Relaxed structures: In0.75Ga0.25As/In0.75Al0.25As on In0.625Al0.375As(001)

Each layer is strained to the substrate's lattice, and an alloy is one quasirandom cell.

A superlattice of the two layers (Al5As48Ga5In38), relaxed in r2SCAN:
96
Lattice="8.3835 0 0 0 8.3835 0 0 0 36.1894" pbc="T T T"
In 4.181 8.373 0.749
In 0.012 4.204 0.823
Ga 4.18 4.203 0.775
In 0.013 8.372 0.763
As 6.166 4.202 2.223
As 2.219 4.212 2.257
As 2.112 8.365 2.321
As 6.274 8.375 2.286
In 2.164 2.112 3.817
In 6.222 2.112 3.799
In 6.225 6.273 3.824
In 2.168 6.272 3.884
As 8.379 2.107 5.255
As 8.363 6.28 5.31
As 4.2 2.095 5.468
As 4.228 6.29 5.523
Ga 4.215 0.026 6.846
In 8.358 0.025 6.826
Ga 4.216 4.167 6.841
In 8.358 4.17 6.825
As 2.2 0.002 8.234
As 2.191 4.189 8.215
As 6.179 0.099 8.329
As 6.191 4.096 8.31
In 2.148 2.107 9.776
Ga 6.225 2.11 9.771
In 2.162 6.276 9.773
In 6.231 6.278 9.774
As 8.279 2.082 11.139
As 0.004 6.306 11.235
As 4.288 2.181 11.302
As 4.198 6.197 11.402
In 8.365 4.167 12.72
In 4.214 0.024 12.805
In 8.356 0.029 12.778
Ga 4.22 4.164 12.772
As 2.185 4.157 14.162
As 6.207 4.182 14.216
As 2.094 0.021 14.314
As 6.286 0.005 14.371
In 2.127 2.141 15.831
In 2.128 6.233 15.773
In 6.259 6.235 15.838
In 6.258 2.144 15.857
As 0.02 6.256 17.321
As 0.01 2.124 17.355
As 4.182 2.206 17.445
As 4.173 6.174 17.411
In 4.18 8.372 18.847
In 0.012 4.202 18.927
Al 4.181 4.201 18.874
In 0.012 8.371 18.861
As 6.163 4.201 20.32
As 2.223 4.21 20.355
As 2.112 8.365 20.421
As 6.273 8.374 20.385
In 2.163 2.112 21.919
In 6.222 2.112 21.899
In 6.225 6.271 21.922
In 2.165 6.271 21.981
As 8.377 2.107 23.356
As 8.362 6.28 23.409
As 4.2 2.095 23.574
As 4.225 6.288 23.625
Al 4.212 0.021 24.934
In 8.353 0.024 24.927
Al 4.213 4.171 24.931
In 8.353 4.171 24.929
As 2.202 0.003 26.323
As 2.194 4.19 26.306
As 6.17 0.103 26.422
As 6.18 4.089 26.405
In 2.152 2.106 27.872
Al 6.232 2.107 27.867
In 2.158 6.278 27.866
In 6.231 6.279 27.863
As 8.282 2.082 29.231
As 0.001 6.306 29.328
As 4.298 2.19 29.395
As 4.196 6.195 29.495
In 8.363 4.167 30.814
In 4.213 0.027 30.891
In 8.359 0.03 30.871
Al 4.214 4.167 30.867
As 2.184 4.16 32.252
As 6.201 4.183 32.304
As 2.097 0.022 32.407
As 6.284 0.007 32.46
In 2.125 2.145 33.922
In 6.261 2.147 33.946
In 2.126 6.233 33.865
In 6.262 6.234 33.926
As 0.01 2.124 35.445
As 0.019 6.26 35.41
As 4.182 2.205 35.533
As 4.175 6.178 35.498
